Relaxed crystal structures

Sr4As3 (Pbam), relaxed in r2SCAN+rVV10:
{"group": "Pbam", "cell": {"a": 12.158, "b": 12.76, "c": 10.953}, "sites": [["Sr", "4e", 0, 0, 0.1843], ["Sr", "4g", 0.1024, 0.2933, 0], ["Sr", "4g", 0.226, 0.5779, 0], ["Sr", "4h", 0.1241, 0.1339, 0.5], ["Sr", "8i", 0.0951, 0.7357, 0.2757], ["Sr", "8i", 0.1745, 0.4333, 0.3221], ["As", "4f", 0, 0.5, 0.1162], ["As", "4g", 0.1391, 0.8578, 0], ["As", "4h", 0.0375, 0.592, 0.5], ["As", "4h", 0.1358, 0.8863, 0.5], ["As", "8i", 0.1628, 0.1772, 0.2341]]}

Sr3AlAs3 (Cmce), relaxed in PBEsol:
{"group": "Cmce", "cell": {"a": 19.03, "b": 6.527, "c": 12.622}, "sites": [["Sr", "8f", 0, 0.1754, 0.1508], ["Sr", "16g", 0.1769, 0.1886, 0.869], ["Al", "8d", 0.4152, 0, 0], ["As", "8f", 0, 0.2115, 0.3968], ["As", "16g", 0.1589, 0.2053, 0.6209]]}
